Relaxed structures from a DFT study of an adlayer of CuCp on Al-terminated θ-CuAl2(001)

They can include metastable forms and reference structures, such as a clean host or a free molecule. Learned potentials proposed many of the starting structures, and made any amorphous part.

A slab (Al64C30Cu30H30), relaxed in rev-vdW-DF2 with the first 48 atoms held:
154
Lattice="12.0884 0 0 0 12.0884 0 0 0 27.5" pbc="T T F"
Al 3.979 0.957 6
Al 10.023 0.957 6
Al 0.957 2.065 6
Al 7.001 2.065 6
Al 5.088 3.979 6
Al 11.132 3.979 6
Al 2.065 5.088 6
Al 8.11 5.088 6
Al 3.979 7.001 6
Al 10.023 7.001 6
Al 0.957 8.11 6
Al 7.001 8.11 6
Al 5.088 10.023 6
Al 11.132 10.023 6
Al 2.065 11.132 6
Al 8.11 11.132 6
Cu 0 0 7.218
Cu 6.044 0 7.218
Cu 3.022 3.022 7.218
Cu 9.066 3.022 7.218
Cu 0 6.044 7.218
Cu 6.044 6.044 7.218
Cu 3.022 9.066 7.218
Cu 9.066 9.066 7.218
Al 2.065 0.957 8.435
Al 8.11 0.957 8.435
Al 5.088 2.065 8.435
Al 11.132 2.065 8.435
Al 0.957 3.979 8.435
Al 7.001 3.979 8.435
Al 3.979 5.088 8.435
Al 10.023 5.088 8.435
Al 2.065 7.001 8.435
Al 8.11 7.001 8.435
Al 5.088 8.11 8.435
Al 11.132 8.11 8.435
Al 0.957 10.023 8.435
Al 7.001 10.023 8.435
Al 3.979 11.132 8.435
Al 10.023 11.132 8.435
Cu 0 0 9.653
Cu 6.044 0 9.653
Cu 3.022 3.022 9.653
Cu 9.066 3.022 9.653
Cu 0 6.044 9.653
Cu 6.044 6.044 9.653
Cu 3.022 9.066 9.653
Cu 9.066 9.066 9.653
Al 9.983 0.933 10.815
Al 0.917 2.084 10.798
Al 6.96 2.078 10.811
Al 5.073 3.991 10.807
Al 11.094 3.965 10.809
Al 2.102 5.105 10.802
Al 9.983 6.977 10.815
Al 0.917 8.129 10.798
Al 6.96 8.122 10.811
Al 5.073 10.036 10.807
Al 11.094 10.009 10.809
Al 2.102 11.149 10.802
Al 4.013 0.968 10.876
Al 8.1 5.088 10.864
Al 4.013 7.012 10.876
Al 8.1 11.132 10.863
Cu 12.079 0 12.012
Cu 12.079 6.044 12.012
Cu 2.987 2.984 12.091
Cu 8.991 3.006 12.112
Cu 2.987 9.028 12.091
Cu 8.991 9.05 12.112
Cu 6.047 0.043 12.198
Cu 6.047 6.087 12.198
Al 6.805 3.841 13.019
Al 6.805 9.886 13.018
Al 2.067 0.831 13.109
Al 0.756 3.909 13.105
Al 2.066 6.875 13.109
Al 0.756 9.953 13.105
Al 8.168 0.926 13.179
Al 10.985 1.999 13.225
Al 10.06 4.943 13.208
Al 3.981 5.019 13.184
Al 8.167 6.971 13.179
Al 10.985 8.043 13.225
Al 10.06 10.987 13.207
Al 3.981 11.064 13.184
Al 4.948 1.962 13.485
Al 4.948 8.007 13.484
Cu 2.651 2.99 14.434
Cu 12.055 6.023 14.399
Cu 2.651 9.034 14.434
Cu 12.056 12.066 14.399
H 7.17 1.669 14.892
H 7.171 7.718 14.891
Cu 9.675 0.502 15.076
Cu 9.674 6.548 15.075
C 7.934 1.453 15.668
C 4.741 1.763 15.732
C 7.936 7.502 15.668
C 4.742 7.808 15.731
H 5.361 0.865 15.784
H 5.361 6.909 15.783
H 8.752 3.554 15.885
H 8.755 9.603 15.881
H 2.744 0.765 16.01
C 3.319 1.685 16.021
H 2.745 6.809 16.01
C 3.32 7.73 16.021
C 5.177 3.048 16.238
H 6.204 3.402 16.23
H 1.699 5.069 16.2
C 5.177 9.093 16.237
H 6.204 9.446 16.228
H 1.701 11.114 16.199
H 0.664 1.519 16.32
H 0.662 7.562 16.323
C 0.107 0.588 16.396
C 8.41 2.641 16.374
C 0.661 5.316 16.401
C 0.105 6.632 16.397
C 8.412 8.691 16.371
C 0.664 11.361 16.401
H 7.122 5.563 16.532
H 7.123 11.6 16.529
C 2.913 2.916 16.582
C 2.913 8.961 16.582
C 7.553 0.497 16.708
C 4.081 3.754 16.698
C 7.553 6.549 16.71
C 4.082 9.799 16.698
C 10.84 0.488 16.89
C 11.755 4.423 16.896
C 10.837 6.532 16.89
C 11.759 10.468 16.898
H 1.95 3.109 17.048
H 11.845 3.343 16.981
H 1.951 9.154 17.048
H 11.849 9.388 16.985
H 4.092 4.767 17.101
H 4.093 10.812 17.1
C 10.613 5.162 17.213
C 10.617 11.207 17.215
H 10.286 1.328 17.307
H 10.284 7.372 17.308
H 9.694 4.775 17.64
H 9.699 10.82 17.643
C 8.337 2.392 17.731
C 8.338 8.446 17.728
C 7.815 1.071 17.936
C 7.814 7.125 17.936
H 8.647 3.066 18.529
H 8.647 9.121 18.526
H 7.674 0.595 18.906
H 7.672 6.651 18.907

A slab (Al64C30Cu30H30), relaxed in rev-vdW-DF2 with the first 48 atoms held:
154
Lattice="12.0884 0 0 0 12.0884 0 0 0 27.5" pbc="T T F"
Al 3.979 0.957 6
Al 10.023 0.957 6
Al 0.957 2.065 6
Al 7.001 2.065 6
Al 5.088 3.979 6
Al 11.132 3.979 6
Al 2.065 5.088 6
Al 8.11 5.088 6
Al 3.979 7.001 6
Al 10.023 7.001 6
Al 0.957 8.11 6
Al 7.001 8.11 6
Al 5.088 10.023 6
Al 11.132 10.023 6
Al 2.065 11.132 6
Al 8.11 11.132 6
Cu 0 0 7.218
Cu 6.044 0 7.218
Cu 3.022 3.022 7.218
Cu 9.066 3.022 7.218
Cu 0 6.044 7.218
Cu 6.044 6.044 7.218
Cu 3.022 9.066 7.218
Cu 9.066 9.066 7.218
Al 2.065 0.957 8.435
Al 8.11 0.957 8.435
Al 5.088 2.065 8.435
Al 11.132 2.065 8.435
Al 0.957 3.979 8.435
Al 7.001 3.979 8.435
Al 3.979 5.088 8.435
Al 10.023 5.088 8.435
Al 2.065 7.001 8.435
Al 8.11 7.001 8.435
Al 5.088 8.11 8.435
Al 11.132 8.11 8.435
Al 0.957 10.023 8.435
Al 7.001 10.023 8.435
Al 3.979 11.132 8.435
Al 10.023 11.132 8.435
Cu 0 0 9.653
Cu 6.044 0 9.653
Cu 3.022 3.022 9.653
Cu 9.066 3.022 9.653
Cu 0 6.044 9.653
Cu 6.044 6.044 9.653
Cu 3.022 9.066 9.653
Cu 9.066 9.066 9.653
Al 3.968 0.941 10.818
Al 10.005 0.912 10.832
Al 0.934 2.083 10.79
Al 5.125 3.945 10.823
Al 11.107 3.98 10.847
Al 2.083 5.11 10.799
Al 3.979 6.998 10.796
Al 0.94 8.093 10.761
Al 11.127 9.986 10.759
Al 2.092 11.13 10.841
Al 7.011 2.012 10.888
Al 8.133 5.079 10.853
Al 10.036 6.973 10.874
Al 7.012 8.088 10.886
Al 5.083 10.012 10.891
Al 8.077 11.117 10.878
Cu 12.084 12.049 12.032
Cu 9.06 2.925 12.085
Cu 3.026 3.08 12.095
Cu 6.054 6.003 12.081
Cu 12.07 6.023 12.13
Cu 9.11 9.001 12.099
Cu 3.01 9.065 12.103
Cu 6 12.041 12.205
Al 2.163 6.906 13.018
Al 0.756 9.742 12.95
Al 2.116 1.038 13.063
Al 5.142 2.146 13.07
Al 0.891 3.904 13.078
Al 6.879 9.939 13.208
Al 10.079 11.075 13.233
Al 7.101 4.002 13.27
Al 4.049 4.963 13.343
Al 4.928 7.945 13.285
Al 3.808 11.097 13.343
Al 8.058 0.856 13.446
Al 11.061 1.812 13.373
Al 10.123 4.995 13.354
Al 8.081 6.969 13.397
Al 11.028 7.844 13.545
Cu 0.397 11.851 14.369
Cu 9.222 3.022 14.518
Cu 8.881 9.129 14.488
Cu 6.084 5.987 14.557
Cu 11.648 3.559 15.106
Cu 6.523 8.435 15.209
H 6.453 0.457 15.405
H 2.9 5.047 15.363
C 7.482 0.796 15.544
H 3.499 2.429 15.472
C 3.912 4.634 15.466
H 1.578 9.348 15.516
H 4.135 9.98 15.523
C 3.342 10.734 15.526
C 11.213 7.68 15.696
C 1.962 10.357 15.656
H 7.076 2.998 15.838
H 0.216 7.677 15.794
C 7.793 2.185 15.885
C 4.085 3.262 15.855
C 10.413 8.865 16.034
H 10.781 5.517 16.126
H 10.81 9.877 16.108
C 8.467 0 16.232
H 1.801 3.298 16.192
C 4.891 5.404 16.248
C 10.439 6.55 16.16
H 8.47 11.003 16.236
C 1.254 11.441 16.248
C 3.471 12.023 16.165
H 4.403 0.485 16.274
H 4.75 6.453 16.504
C 2.227 0.374 16.566
C 9.226 6.981 16.649
C 9.188 8.416 16.588
C 8.97 2.189 16.661
C 0.979 3.826 16.663
H 0.281 11.345 16.741
C 5.084 3.185 16.82
H 4.595 8.474 16.762
H 5.742 10.925 16.831
C 9.378 0.828 16.858
H 1.857 5.871 17.042
H 8.417 6.359 17.025
H 2.001 1.312 17.068
C 5.589 4.484 17.056
C 5.618 8.68 17.101
H 8.459 9.04 17.107
H 11.756 2.092 17.249
H 9.389 3.06 17.156
H 5.44 2.277 17.305
C 11.969 3.157 17.317
C 1.108 5.117 17.284
H 10.246 0.505 17.431
C 6.057 10.038 17.37
H 6.381 4.731 17.762
C 6.204 7.868 18.154
C 11.451 4.042 18.288
C 0.125 5.233 18.265
H 6.019 6.809 18.313
C 6.899 10.022 18.474
H 12.034 6.109 18.886
H 7.415 10.886 18.893
H 10.62 3.836 18.962
C 6.977 8.681 18.965
H 7.561 8.357 19.825

A slab (Al64C35Cu31H35), relaxed in rev-vdW-DF2 with the first 48 atoms held:
165
Lattice="12.0884 0 0 0 12.0884 0 0 0 27.5" pbc="T T F"
Al 3.979 0.957 6
Al 10.023 0.957 6
Al 0.957 2.065 6
Al 7.001 2.065 6
Al 5.088 3.979 6
Al 11.132 3.979 6
Al 2.065 5.088 6
Al 8.11 5.088 6
Al 3.979 7.001 6
Al 10.023 7.001 6
Al 0.957 8.11 6
Al 7.001 8.11 6
Al 5.088 10.023 6
Al 11.132 10.023 6
Al 2.065 11.132 6
Al 8.11 11.132 6
Cu 0 0 7.218
Cu 6.044 0 7.218
Cu 3.022 3.022 7.218
Cu 9.066 3.022 7.218
Cu 0 6.044 7.218
Cu 6.044 6.044 7.218
Cu 3.022 9.066 7.218
Cu 9.066 9.066 7.218
Al 2.065 0.957 8.435
Al 8.11 0.957 8.435
Al 5.088 2.065 8.435
Al 11.132 2.065 8.435
Al 0.957 3.979 8.435
Al 7.001 3.979 8.435
Al 3.979 5.088 8.435
Al 10.023 5.088 8.435
Al 2.065 7.001 8.435
Al 8.11 7.001 8.435
Al 5.088 8.11 8.435
Al 11.132 8.11 8.435
Al 0.957 10.023 8.435
Al 7.001 10.023 8.435
Al 3.979 11.132 8.435
Al 10.023 11.132 8.435
Cu 0 0 9.653
Cu 6.044 0 9.653
Cu 3.022 3.022 9.653
Cu 9.066 3.022 9.653
Cu 0 6.044 9.653
Cu 6.044 6.044 9.653
Cu 3.022 9.066 9.653
Cu 9.066 9.066 9.653
Al 0.912 2.086 10.746
Al 7.006 2.099 10.791
Al 11.11 3.982 10.846
Al 2.106 5.106 10.848
Al 8.106 5.114 10.825
Al 3.964 7.018 10.806
Al 10.008 6.988 10.784
Al 7.038 8.035 10.825
Al 0.986 8.059 10.835
Al 5.131 9.975 10.787
Al 11.127 9.95 10.842
Al 8.135 11.147 10.769
Al 2.071 11.186 10.808
Al 3.977 0.997 10.869
Al 9.996 0.998 10.873
Al 5.063 3.965 10.858
Cu 12.081 5.959 12.044
Cu 6.107 -0.001 12.109
Cu 9.15 3.172 12.135
Cu 5.949 5.992 12.058
Cu 9.073 9.047 12.121
Cu 3.044 9.131 12.118
Cu 11.942 11.974 12.108
Cu 3.035 3.073 12.161
Al 6.827 9.711 12.962
Al 0.845 9.894 13.003
Al 3.921 11.267 12.978
Al 0.813 3.792 13.123
Al 1.701 1.149 13.155
Al 5.102 2.019 13.243
Al 6.96 4.021 13.159
Al 9.629 11.244 13.199
Al 8.056 7.043 13.334
Al 1.987 7.203 13.326
Al 4.791 7.855 13.343
Al 10.896 7.867 13.265
Al 7.904 1.538 13.378
Al 10.884 1.721 13.479
Al 3.766 5.062 13.533
Al 9.975 5.128 13.505
Cu 0.114 6.037 14.438
Cu 7.182 11.601 14.385
Cu 6.059 6.003 14.476
Cu 0.436 8.479 14.985
C 3.828 11.882 15.02
Cu 6.62 8.403 15.056
Cu 9.273 0.663 15.243
C 4.286 1.193 15.169
Cu 0.632 1.991 15.22
H 10.186 3.486 15.181
H 2.776 11.642 15.178
H 3.565 2.006 15.254
H 0.676 11.388 15.38
C 10.382 4.493 15.585
C 4.835 11.07 15.633
C 3.644 4.641 15.725
H 3.092 3.698 15.756
H 4.786 9.988 15.75
C 5.508 1.152 15.861
H 0.525 4.165 15.867
C 0.574 10.439 15.907
H 5.761 3.878 15.996
C 5.08 4.724 15.985
C 11.755 4.826 16.039
H 10.425 10.209 16.053
C 5.887 11.892 16.087
H 6.104 1.994 16.201
C 3.081 5.85 16.27
H 2.021 6.087 16.262
C 11.419 9.85 16.308
H 2.695 9.823 16.377
H 7.884 9.974 16.398
H 8.419 4.973 16.549
C 1.629 9.641 16.463
C 9.507 5.012 16.589
C 5.35 5.994 16.554
C 4.091 6.673 16.722
H 9.108 7.647 16.736
H 6.708 11.605 16.746
C 7.396 9.094 16.835
H 10.249 2.299 16.869
H 6.287 6.295 17.025
C 9.433 1.62 17.098
C 11.709 8.715 17.1
H 2.832 0.203 17.212
H 0.177 0.58 17.19
C 0.903 1.397 17.203
H 3.991 7.667 17.152
C 1.037 8.58 17.189
C 11.626 5.497 17.27
C 8.217 7.977 17.261
C 9.621 0.251 17.514
C 2.309 1.112 17.49
H 10.552 11.784 17.469
H 7.768 3.057 17.58
C 10.268 5.612 17.596
H 10.974 8.073 17.569
C 8.185 2.054 17.668
H 1.576 7.819 17.746
C 6.339 9.209 17.827
C 0.608 2.612 17.948
H 0.369 5.821 17.893
H 5.584 9.989 17.884
H 11.711 3.05 18.069
C 2.828 2.139 18.246
C 8.517 11.972 18.308
C 7.647 0.999 18.407
C 7.657 7.431 18.408
C 1.775 3.074 18.527
H 9.884 6.101 18.486
H 3.858 2.223 18.595
C 6.503 8.197 18.757
H 8.37 11.004 18.785
H 6.704 1.018 18.954
H 7.993 6.551 18.954
H 1.879 3.977 19.128
H 5.855 8.007 19.612

A slab (Al64C35Cu31H35), relaxed in rev-vdW-DF2 with the first 48 atoms held:
165
Lattice="12.0884 0 0 0 12.0884 0 0 0 27.5" pbc="T T F"
Al 3.979 0.957 6
Al 10.023 0.957 6
Al 0.957 2.065 6
Al 7.001 2.065 6
Al 5.088 3.979 6
Al 11.132 3.979 6
Al 2.065 5.088 6
Al 8.11 5.088 6
Al 3.979 7.001 6
Al 10.023 7.001 6
Al 0.957 8.11 6
Al 7.001 8.11 6
Al 5.088 10.023 6
Al 11.132 10.023 6
Al 2.065 11.132 6
Al 8.11 11.132 6
Cu 0 0 7.218
Cu 6.044 0 7.218
Cu 3.022 3.022 7.218
Cu 9.066 3.022 7.218
Cu 0 6.044 7.218
Cu 6.044 6.044 7.218
Cu 3.022 9.066 7.218
Cu 9.066 9.066 7.218
Al 2.065 0.957 8.435
Al 8.11 0.957 8.435
Al 5.088 2.065 8.435
Al 11.132 2.065 8.435
Al 0.957 3.979 8.435
Al 7.001 3.979 8.435
Al 3.979 5.088 8.435
Al 10.023 5.088 8.435
Al 2.065 7.001 8.435
Al 8.11 7.001 8.435
Al 5.088 8.11 8.435
Al 11.132 8.11 8.435
Al 0.957 10.023 8.435
Al 7.001 10.023 8.435
Al 3.979 11.132 8.435
Al 10.023 11.132 8.435
Cu 0 0 9.653
Cu 6.044 0 9.653
Cu 3.022 3.022 9.653
Cu 9.066 3.022 9.653
Cu 0 6.044 9.653
Cu 6.044 6.044 9.653
Cu 3.022 9.066 9.653
Cu 9.066 9.066 9.653
Al 10.001 0.962 10.787
Al 0.946 2.073 10.846
Al 5.091 3.952 10.802
Al 2.07 5.09 10.791
Al 8.12 5.122 10.778
Al 3.948 6.995 10.8
Al 10.009 7.027 10.769
Al 6.972 8.139 10.829
Al 11.107 10.038 10.847
Al 2.086 11.156 10.827
Al 8.127 11.155 10.809
Al 3.971 0.923 10.861
Al 7.027 2.052 10.852
Al 11.128 3.981 10.856
Al 0.937 8.137 10.882
Al 5.031 10.056 10.881
Cu 6.087 0.027 12.091
Cu 12.078 0.048 12.078
Cu 3.015 2.953 12.08
Cu 9.048 3.075 12.139
Cu 0.025 6.086 12.095
Cu 6.061 6.071 12.07
Cu 2.972 9.049 12.112
Cu 9.024 9.097 12.136
Al 6.902 3.905 13.03
Al 9.832 5.344 12.988
Al 11.094 2.079 13.131
Al 1.002 4.021 13.132
Al 3.81 5.228 13.066
Al 5.03 8.095 13.146
Al 0.858 10.041 13.055
Al 6.919 9.984 13.107
Al 9.923 11.303 13.103
Al 5.051 2.013 13.243
Al 10.999 8.029 13.217
Al 1.926 0.96 13.351
Al 3.903 10.955 13.381
Al 8.021 1.141 13.481
Al 1.986 7.167 13.459
Al 7.897 7.28 13.499
Cu 5.858 5.716 14.443
Cu 3.085 3.286 14.458
Cu 5.89 11.812 14.499
Cu 12.032 5.837 14.563
Cu 11.289 9.827 14.838
Cu 11.908 3.347 15.124
H 1.898 9.005 15.322
H 9.471 3.432 15.412
H 8.201 5.002 15.449
C 1.815 0.88 15.502
C 2.092 7.945 15.49
C 8.047 1.303 15.626
H 9.028 7.498 15.626
H 1.865 11.874 15.571
H 9.135 1.42 15.66
C 7.965 7.232 15.678
H 4.312 7.963 15.74
H 4.017 1.28 15.803
C 7.571 5.825 15.769
H 10.33 5.9 15.784
C 3.001 1.662 15.859
C 3.362 7.457 15.91
Cu 4.159 10.785 15.862
H 7.996 11.149 15.901
C 7.46 0.002 15.961
C 1.089 7.037 16.042
H 8.947 9.596 16.048
C 0.705 1.552 16.159
H 10.343 11.898 16.188
H 11.819 1.102 16.311
C 7.199 2.278 16.279
H 7.389 3.344 16.289
C 10.098 3.728 16.252
H 0.079 7.384 16.275
C 10.689 5.051 16.385
C 9.923 9.714 16.501
C 10.702 10.93 16.527
C 2.593 2.807 16.567
C 6.47 5.731 16.642
C 3.169 6.272 16.631
C 7.097 7.934 16.602
C 6.295 0.224 16.724
C 1.793 6.027 16.733
C 1.17 2.709 16.795
H 7.12 8.999 16.825
C 6.153 1.642 16.91
H 6.025 4.801 16.994
H 3.949 5.645 17.048
H 3.26 3.504 17.074
C 6.225 7.035 17.178
H 2.236 10.117 17.24
H 1.333 5.204 17.262
H 5.772 11.547 17.307
C 10.535 8.793 17.39
C 11.79 10.706 17.425
H 5.355 2.11 17.484
C 10.107 3.129 17.53
H 0.6 3.31 17.505
H 10.156 7.799 17.619
C 3.161 10.549 17.633
H 0.459 11.434 17.699
H 9.736 2.136 17.779
C 11.032 5.211 17.763
H 5.473 7.261 17.925
C 11.676 9.406 17.947
H 4.326 8.675 18.016
H 2.518 0.557 18.19
H 11.474 6.095 18.215
C 4.194 9.727 18.231
C 3.202 11.812 18.338
C 10.688 4.038 18.442
H 0.279 8.95 18.654
C 4.854 10.476 19.201
C 4.233 11.762 19.268
H 10.843 3.853 19.504
H 5.693 10.143 19.81
H 4.531 0.484 19.933

A slab (Al64C35Cu31H35), relaxed in rev-vdW-DF2 with the first 48 atoms held:
165
Lattice="12.0884 0 0 0 12.0884 0 0 0 27.5" pbc="T T F"
Al 3.979 0.957 6
Al 10.023 0.957 6
Al 0.957 2.065 6
Al 7.001 2.065 6
Al 5.088 3.979 6
Al 11.132 3.979 6
Al 2.065 5.088 6
Al 8.11 5.088 6
Al 3.979 7.001 6
Al 10.023 7.001 6
Al 0.957 8.11 6
Al 7.001 8.11 6
Al 5.088 10.023 6
Al 11.132 10.023 6
Al 2.065 11.132 6
Al 8.11 11.132 6
Cu 0 0 7.218
Cu 6.044 0 7.218
Cu 3.022 3.022 7.218
Cu 9.066 3.022 7.218
Cu 0 6.044 7.218
Cu 6.044 6.044 7.218
Cu 3.022 9.066 7.218
Cu 9.066 9.066 7.218
Al 2.065 0.957 8.435
Al 8.11 0.957 8.435
Al 5.088 2.065 8.435
Al 11.132 2.065 8.435
Al 0.957 3.979 8.435
Al 7.001 3.979 8.435
Al 3.979 5.088 8.435
Al 10.023 5.088 8.435
Al 2.065 7.001 8.435
Al 8.11 7.001 8.435
Al 5.088 8.11 8.435
Al 11.132 8.11 8.435
Al 0.957 10.023 8.435
Al 7.001 10.023 8.435
Al 3.979 11.132 8.435
Al 10.023 11.132 8.435
Cu 0 0 9.653
Cu 6.044 0 9.653
Cu 3.022 3.022 9.653
Cu 9.066 3.022 9.653
Cu 0 6.044 9.653
Cu 6.044 6.044 9.653
Cu 3.022 9.066 9.653
Cu 9.066 9.066 9.653
Al 6.96 2.103 10.748
Al 3.929 0.922 10.841
Al 0.946 2.086 10.785
Al 5.073 4.014 10.84
Al 11.136 3.96 10.85
Al 2.093 5.092 10.781
Al 10.022 7.01 10.832
Al 6.981 8.152 10.751
Al 5.088 10.01 10.839
Al 11.155 10.001 10.811
Al 2.028 11.099 10.848
Al 8.091 11.124 10.846
Al 9.966 0.973 10.89
Al 8.074 5.083 10.879
Al 3.981 7.01 10.866
Al 0.959 8.116 10.854
Cu 12.011 0.05 12.042
Cu 3.068 3.003 12.126
Cu 9.022 3.034 12.149
Cu 0.001 6.073 12.145
Cu 6.021 6.081 12.115
Cu 3.031 9.036 12.141
Cu 9.14 9.068 12.069
Cu 5.97 12.077 12.109
Al 5.302 2.206 13.02
Al 9.923 5.249 12.993
Al 8.005 0.968 13.11
Al 0.954 3.93 13.075
Al 2.203 6.794 13.057
Al 3.853 11.192 13.115
Al 7.904 7.291 13.177
Al 0.92 10.029 13.202
Al 7.113 10.077 13.219
Al 10.024 11.063 13.216
Al 1.933 1.117 13.252
Al 11.057 2.15 13.319
Al 4.112 4.941 13.376
Al 11.05 8.039 13.411
Al 5.114 8.177 13.351
Al 7.385 4.093 13.704
Cu 12.08 0.038 14.438
Cu 6.13 5.949 14.642
Cu 8.697 5.957 14.995
Cu 8.378 11.495 14.957
Cu 5.349 3.528 15.125
Cu 2.295 11.467 15.072
H 2.506 8.451 15.243
H 9.435 2.159 15.407
H 10.627 4.555 15.42
C 10.508 2.329 15.474
H 2.771 3.294 15.454
C 10.776 8.195 15.504
C 4.716 8.335 15.467
H 11.004 9.273 15.52
H 4.974 9.399 15.472
H 4.376 1.173 15.606
C 11.107 3.603 15.636
C 3.355 7.909 15.65
H 8.57 8.483 15.805
H 5.636 11.662 15.799
C 11.462 1.363 15.995
C 9.427 7.832 15.953
H 0.661 7.279 16.142
C 0.307 3.448 16.169
C 11.665 7.29 16.229
C 5.536 7.356 16.193
H 1.185 9.309 16.215
C 6.634 11.617 16.228
H 7.234 1.684 16.343
C 4.404 2.007 16.31
C 3.487 3.13 16.256
Cu 7.406 4.393 16.334
H 11.184 0.38 16.386
C 0.522 2.081 16.416
H 0.993 4.26 16.394
C 3.329 6.73 16.377
C 7.481 0.641 16.516
H 2.446 6.137 16.602
H 6.545 7.525 16.567
H 6.91 9.435 16.614
C 7.318 10.437 16.637
C 4.66 6.394 16.728
C 1.39 10.243 16.722
H 1.404 1.642 16.876
C 9.525 6.767 16.867
H 3.647 10.259 16.871
C 10.924 6.439 17.009
C 8.661 0.142 17.139
C 2.702 10.765 17.058
C 8.573 10.819 17.194
H 4.958 5.546 17.337
H 9.467 0.749 17.536
H 8.733 6.403 17.531
C 3.39 3.654 17.572
H 11.3 5.638 17.638
H 9.303 10.139 17.628
H 11.469 10.642 17.612
C 0.447 10.865 17.589
C 4.848 1.902 17.66
H 2.776 4.493 17.892
H 5.52 1.142 18.049
H 7.08 2.838 18.1
C 2.506 11.695 18.113
H 9.799 2.939 18.16
C 7.678 3.745 18.227
C 4.227 2.908 18.415
C 1.134 11.744 18.433
C 9.101 3.686 18.535
H 3.29 0.176 18.603
C 7.153 4.868 18.988
H 6.102 5.13 19.08
H 0.686 0.288 19.199
C 9.403 4.722 19.398
H 4.386 3.09 19.477
C 8.205 5.461 19.671
H 10.387 4.951 19.806
H 8.134 6.329 20.325

A slab (Al64C35Cu31H35), relaxed in rev-vdW-DF2 with the first 48 atoms held:
165
Lattice="12.0884 0 0 0 12.0884 0 0 0 27.5" pbc="T T F"
Al 3.979 0.957 6
Al 10.023 0.957 6
Al 0.957 2.065 6
Al 7.001 2.065 6
Al 5.088 3.979 6
Al 11.132 3.979 6
Al 2.065 5.088 6
Al 8.11 5.088 6
Al 3.979 7.001 6
Al 10.023 7.001 6
Al 0.957 8.11 6
Al 7.001 8.11 6
Al 5.088 10.023 6
Al 11.132 10.023 6
Al 2.065 11.132 6
Al 8.11 11.132 6
Cu 0 0 7.218
Cu 6.044 0 7.218
Cu 3.022 3.022 7.218
Cu 9.066 3.022 7.218
Cu 0 6.044 7.218
Cu 6.044 6.044 7.218
Cu 3.022 9.066 7.218
Cu 9.066 9.066 7.218
Al 2.065 0.957 8.435
Al 8.11 0.957 8.435
Al 5.088 2.065 8.435
Al 11.132 2.065 8.435
Al 0.957 3.979 8.435
Al 7.001 3.979 8.435
Al 3.979 5.088 8.435
Al 10.023 5.088 8.435
Al 2.065 7.001 8.435
Al 8.11 7.001 8.435
Al 5.088 8.11 8.435
Al 11.132 8.11 8.435
Al 0.957 10.023 8.435
Al 7.001 10.023 8.435
Al 3.979 11.132 8.435
Al 10.023 11.132 8.435
Cu 0 0 9.653
Cu 6.044 0 9.653
Cu 3.022 3.022 9.653
Cu 9.066 3.022 9.653
Cu 0 6.044 9.653
Cu 6.044 6.044 9.653
Cu 3.022 9.066 9.653
Cu 9.066 9.066 9.653
Al 9.993 0.962 10.783
Al 0.925 2.089 10.845
Al 5.087 3.953 10.799
Al 2.061 5.085 10.796
Al 8.141 5.128 10.826
Al 3.948 6.996 10.79
Al 10.019 7.02 10.811
Al 6.969 8.136 10.831
Al 11.091 10.046 10.845
Al 8.121 11.146 10.817
Al 2.077 11.162 10.837
Al 3.964 0.927 10.858
Al 7.014 2.051 10.851
Al 11.107 4.003 10.862
Al 0.928 8.15 10.865
Al 5.022 10.052 10.883
Cu 6.082 0.017 12.091
Cu 12.062 0.063 12.078
Cu 2.986 2.969 12.081
Cu 9.023 3.07 12.138
Cu 0.051 6.096 12.061
Cu 6.074 6.069 12.063
Cu 2.955 9.059 12.114
Cu 9.015 9.081 12.146
Al 6.871 3.898 13.035
Al 0.813 10.039 13.048
Al 11.053 2.077 13.149
Al 3.791 5.258 13.052
Al 6.891 9.948 13.102
Al 9.904 11.311 13.109
Al 5.031 1.993 13.238
Al 0.975 4.028 13.196
Al 9.99 5.182 13.179
Al 4.994 8.064 13.18
Al 1.931 0.967 13.326
Al 10.974 7.998 13.252
Al 3.882 10.962 13.375
Al 7.989 1.148 13.492
Al 1.986 7.212 13.468
Al 7.972 7.185 13.455
Cu 3.126 3.318 14.447
Cu 5.812 5.727 14.427
Cu 12.058 5.935 14.505
Cu 5.871 11.779 14.499
Cu 11.245 9.839 14.84
Cu 11.638 3.476 15.133
H 1.692 8.962 15.354
C 1.794 0.916 15.461
H 8.167 4.966 15.472
C 1.896 7.904 15.534
H 1.846 11.91 15.54
C 7.995 1.296 15.633
C 7.965 7.202 15.648
H 9.032 7.454 15.628
H 9.079 1.449 15.666
H 9.321 3.487 15.735
H 3.989 1.317 15.824
C 2.973 1.703 15.838
C 7.544 5.807 15.755
H 4.11 7.935 15.803
H 8.021 11.136 15.847
Cu 4.114 10.787 15.86
C 7.455 12.056 15.943
C 3.158 7.443 16.001
C 0.674 1.583 16.097
C 0.884 7.004 16.102
H 8.941 9.555 16.115
H 11.779 1.141 16.207
H 10.294 11.885 16.181
C 7.123 2.226 16.321
H 11.968 7.359 16.347
H 7.274 3.298 16.36
H 10.286 5.901 16.387
C 2.541 2.852 16.529
C 10.041 3.663 16.534
C 7.053 7.945 16.494
C 10.678 10.932 16.536
C 6.383 5.752 16.556
C 9.919 9.702 16.556
C 6.292 0.131 16.725
C 1.114 2.748 16.724
H 7.08 9.015 16.692
C 2.963 6.293 16.774
H 5.912 4.839 16.922
C 1.586 6.04 16.862
C 6.108 1.54 16.95
C 10.429 4.993 16.967
C 6.131 7.079 17.038
H 3.191 3.553 17.051
H 3.745 5.698 17.237
H 2.172 10.152 17.227
H 5.802 11.424 17.297
H 0.524 3.353 17.411
H 1.11 5.257 17.44
C 10.538 8.83 17.486
C 11.763 10.762 17.451
H 5.307 1.966 17.551
C 3.109 10.555 17.622
H 9.904 1.756 17.737
C 10.164 2.812 17.682
H 5.345 7.343 17.734
H 0.417 11.516 17.7
H 10.178 7.838 17.758
C 11.667 9.485 18.023
H 2.545 0.603 18.113
H 4.161 8.637 18.109
C 10.839 4.918 18.297
C 4.084 9.703 18.276
C 3.191 11.835 18.297
C 10.67 3.573 18.736
H 0.274 9.065 18.748
H 11.198 5.746 18.907
C 4.754 10.449 19.24
C 4.194 11.764 19.253
H 10.89 3.201 19.736
H 4.514 0.488 19.905
H 5.557 10.092 19.884
